Relaxed crystal structures

SrPb4Te5 (I4/m), relaxed in r2SCAN+rVV10:
{"group": "I4/m", "cell": {"a": 10.348, "c": 6.533}, "sites": [["Sr", "2a", 0, 0, 0], ["Pb", "8h", 0.3993, 0.1996, 0], ["Te", "2b", 0, 0, 0.5], ["Te", "8h", 0.1009, 0.3038, 0]]}

PbGe4Te5 (R3m), relaxed in r2SCAN+rVV10:
{"group": "R3m", "cell": {"a": 4.244, "c": 54.75}, "sites": [["Pb", "3a", 0, 0, 0], ["Te", "3a", 0, 0, 0.1091], ["Ge", "3a", 0, 0, 0.1998], ["Te", "3a", 0, 0, 0.3002], ["Ge", "3a", 0, 0, 0.4052], ["Te", "3a", 0, 0, 0.5065], ["Ge", "3a", 0, 0, 0.597], ["Te", "3a", 0, 0, 0.712], ["Ge", "3a", 0, 0, 0.8025], ["Te", "3a", 0, 0, 0.9037]]}

ZnGe4Te5 (P3m1), relaxed in r2SCAN+rVV10:
{"group": "P3m1", "cell": {"a": 4.21, "c": 17.906}, "sites": [["Zn", "1a", 0, 0, 0], ["Te", "1a", 0, 0, 0.1487], ["Ge", "1b", "1/3", "2/3", 0.228], ["Te", "1c", "2/3", "1/3", 0.3444], ["Ge", "1a", 0, 0, 0.4259], ["Te", "1b", "1/3", "2/3", 0.5424], ["Ge", "1c", "2/3", "1/3", 0.624], ["Te", "1a", 0, 0, 0.7412], ["Ge", "1b", "1/3", "2/3", 0.8223], ["Te", "1c", "2/3", "1/3", 0.946]]}

ZnGe4Te5 (P3m1), relaxed in HSEsol:
{"group": "P3m1", "cell": {"a": 4.18, "c": 17.713}, "sites": [["Zn", "1a", 0, 0, 0], ["Te", "1a", 0, 0, 0.1496], ["Ge", "1b", "1/3", "2/3", 0.229], ["Te", "1c", "2/3", "1/3", 0.3447], ["Ge", "1a", 0, 0, 0.4265], ["Te", "1b", "1/3", "2/3", 0.5423], ["Ge", "1c", "2/3", "1/3", 0.6243], ["Te", "1a", 0, 0, 0.7409], ["Ge", "1b", "1/3", "2/3", 0.8226], ["Te", "1c", "2/3", "1/3", 0.9444]]}

CdSn4Te5 (P3m1), relaxed in r2SCAN+rVV10:
{"group": "P3m1", "cell": {"a": 4.491, "c": 18.917}, "sites": [["Cd", "1a", 0, 0, 0], ["Te", "1a", 0, 0, 0.1483], ["Sn", "1b", "1/3", "2/3", 0.2305], ["Te", "1c", "2/3", "1/3", 0.343], ["Sn", "1a", 0, 0, 0.4283], ["Te", "1b", "1/3", "2/3", 0.5402], ["Sn", "1c", "2/3", "1/3", 0.6256], ["Te", "1a", 0, 0, 0.7377], ["Sn", "1b", "1/3", "2/3", 0.8228], ["Te", "1c", "2/3", "1/3", 0.9387]]}

ZnSn4Te5 (P3m1), relaxed in r2SCAN+rVV10:
{"group": "P3m1", "cell": {"a": 4.426, "c": 18.813}, "sites": [["Zn", "1a", 0, 0, 0], ["Te", "1a", 0, 0, 0.1407], ["Sn", "1b", "1/3", "2/3", 0.2247], ["Te", "1c", "2/3", "1/3", 0.3405], ["Sn", "1a", 0, 0, 0.4272], ["Te", "1b", "1/3", "2/3", 0.5423], ["Sn", "1c", "2/3", "1/3", 0.6292], ["Te", "1a", 0, 0, 0.7448], ["Sn", "1b", "1/3", "2/3", 0.8313], ["Te", "1c", "2/3", "1/3", 0.9535]]}

BeGe4Te5 (P3m1), relaxed in r2SCAN+rVV10:
{"group": "P3m1", "cell": {"a": 4.142, "c": 17.921}, "sites": [["Be", "1a", 0, 0, 0], ["Te", "1a", 0, 0, 0.1387], ["Ge", "1b", "1/3", "2/3", 0.2193], ["Te", "1c", "2/3", "1/3", 0.3387], ["Ge", "1a", 0, 0, 0.4212], ["Te", "1b", "1/3", "2/3", 0.5407], ["Ge", "1c", "2/3", "1/3", 0.6232], ["Te", "1a", 0, 0, 0.7439], ["Ge", "1b", "1/3", "2/3", 0.8262], ["Te", "1c", "2/3", "1/3", 0.9589]]}

HgGe4Te5 (P3m1), relaxed in r2SCAN+rVV10:
{"group": "P3m1", "cell": {"a": 4.256, "c": 17.98}, "sites": [["Hg", "1a", 0, 0, 0], ["Te", "1a", 0, 0, 0.155], ["Ge", "1b", "1/3", "2/3", 0.2339], ["Te", "1c", "2/3", "1/3", 0.3467], ["Ge", "1a", 0, 0, 0.4286], ["Te", "1b", "1/3", "2/3", 0.5404], ["Ge", "1c", "2/3", "1/3", 0.6226], ["Te", "1a", 0, 0, 0.733], ["Ge", "1b", "1/3", "2/3", 0.815], ["Te", "1c", "2/3", "1/3", 0.9217]]}
